Relaxed structures: Fm-3m Au(111) on P63/mmc TiSe(10-10)

10 cells of Au(111) on 3 of TiSe(10-10), with [2-31] along [1-21-3]; the film is strained by −0.8% and −4.7% in the plane and +3.7% along its normal. The learned potential PET-MAD placed the film on the substrate, for up to three pairs of terminations. DFT then relaxed up to 6 Å on each side of the interface, with the rest of the substrate held and the rest of the film rigid, and the same atoms of each slab alone.

The interface (Au50Se24Ti24), relaxed in r2SCAN+rVV10:
98
Lattice="3.4147 6.7532 0 -6.8294 6.7532 0 0 0 38.4" pbc="T T F"
Se -0.001 1.687 7.695
Se -3.416 8.441 7.695
Se -0.001 8.441 7.695
Ti -1.709 3.178 8.974
Ti -5.125 6.948 8.976
Ti -1.71 6.948 8.976
Ti 1.705 6.948 8.976
Ti -5.123 9.931 8.974
Ti -1.709 9.931 8.974
Se -3.416 5.065 9.56
Se -0.001 5.065 9.56
Se -3.416 11.819 9.56
Se -5.126 8.443 10.885
Se -1.712 8.443 10.885
Se 1.703 8.443 10.885
Ti -3.418 3.418 11.681
Ti -0.003 3.418 11.681
Ti -3.418 6.711 11.678
Ti -0.003 6.711 11.678
Ti -3.418 10.171 11.681
Ti -3.418 13.464 11.678
Se -5.124 5.067 12.688
Se -1.709 5.067 12.688
Se 1.705 5.067 12.688
Se 0.001 1.602 13.718
Se -3.431 8.354 13.713
Se -0.021 8.373 13.693
Ti -1.726 3.341 14.494
Ti -5.096 10.093 14.586
Ti -1.759 10.099 14.579
Ti -5.122 6.736 14.884
Ti -1.723 6.703 14.86
Ti 1.673 6.748 14.918
Se -0.011 4.962 15.628
Se -3.427 4.947 15.686
Se -3.422 11.729 15.698
Se -1.696 8.517 16.635
Se -1.723 1.894 16.669
Se -5.125 8.455 16.821
Ti -3.261 6.684 17.537
Ti -0.015 6.711 17.477
Ti 3.182 6.717 17.588
Ti -3.326 10.084 17.939
Ti -0.124 9.996 18.114
Ti -0.045 2.87 18.466
Se 1.588 4.921 18.493
Se -1.665 4.999 18.617
Se -5.14 5.262 18.574
Au 1.074 8.02 19.685
Au -1.855 8.532 19.727
Au 0.29 0.679 20.343
Au -4.488 9.337 20.425
Au -3.724 6.687 20.829
Au -0.918 6.204 20.927
Au -3.211 3.559 20.967
Au 1.77 5.44 21.019
Au -2.408 11.219 20.994
Au -0.397 3.301 21.058
Au -2.596 5.491 23.218
Au -5.304 6.195 23.21
Au -3.227 8.201 23.22
Au 0.89 2.111 23.277
Au 2.249 6.886 23.294
Au -0.502 7.545 23.275
Au -3.945 10.883 23.315
Au -1.889 2.786 23.38
Au 0.153 4.85 23.359
Au -1.222 10.213 23.377
Au -0.674 1.609 25.769
Au 1.375 3.635 25.769
Au -1.357 4.31 25.769
Au -4.089 4.985 25.769
Au 0.692 6.336 25.769
Au -2.04 7.011 25.769
Au -4.772 7.686 25.769
Au 0.009 9.037 25.769
Au -2.723 9.712 25.769
Au -3.406 12.414 25.769
Au -0.218 3.181 28.237
Au -2.95 3.857 28.237
Au 1.831 5.207 28.237
Au -0.901 5.883 28.237
Au -3.633 6.558 28.237
Au -6.365 7.233 28.237
Au 1.148 7.909 28.237
Au -1.584 8.584 28.237
Au -4.316 9.259 28.237
Au -2.267 11.285 28.237
Au 0.926 2.055 30.77
Au -1.806 2.731 30.77
Au 0.243 4.757 30.77
Au -2.489 5.432 30.77
Au -5.221 6.107 30.77
Au 2.292 6.783 30.77
Au -0.44 7.458 30.77
Au -3.172 8.133 30.77
Au -1.123 10.159 30.77
Au -3.855 10.835 30.77

The strained slab of Fm-3m Au(111) alone (Au50), relaxed in r2SCAN+rVV10:
50
Lattice="3.4147 6.7532 0 -6.8294 6.7532 0 0 0 23.04" pbc="T T F"
Au -0.304 3.3 6.568
Au -3.036 3.975 6.569
Au 1.745 5.326 6.568
Au -0.987 6.001 6.568
Au -3.719 6.677 6.568
Au -6.45 7.352 6.568
Au 1.062 8.027 6.569
Au -1.67 8.703 6.568
Au -4.402 9.378 6.567
Au -2.353 11.404 6.568
Au 0.846 2.161 9.071
Au -1.886 2.836 9.07
Au 0.163 4.862 9.071
Au -2.569 5.538 9.071
Au -5.301 6.213 9.069
Au 2.212 6.888 9.07
Au -0.52 7.564 9.07
Au -3.252 8.239 9.07
Au -1.203 10.264 9.071
Au -3.935 10.94 9.07
Au -0.74 1.692 11.524
Au 1.309 3.719 11.524
Au -1.423 4.394 11.524
Au -4.155 5.069 11.524
Au 0.626 6.42 11.524
Au -2.106 7.095 11.524
Au -4.838 7.77 11.524
Au -0.057 9.121 11.524
Au -2.789 9.796 11.524
Au -3.472 12.498 11.524
Au -0.284 3.265 13.992
Au -3.016 3.941 13.992
Au 1.765 5.291 13.992
Au -0.967 5.967 13.992
Au -3.699 6.642 13.992
Au -6.431 7.317 13.992
Au 1.082 7.992 13.992
Au -1.65 8.668 13.992
Au -4.382 9.343 13.992
Au -2.333 11.369 13.992
Au 0.86 2.139 16.525
Au -1.872 2.815 16.525
Au 0.177 4.841 16.525
Au -2.555 5.516 16.525
Au -5.286 6.191 16.525
Au 2.226 6.867 16.525
Au -0.506 7.542 16.525
Au -3.238 8.217 16.525
Au -1.189 10.243 16.525
Au -3.921 10.918 16.525
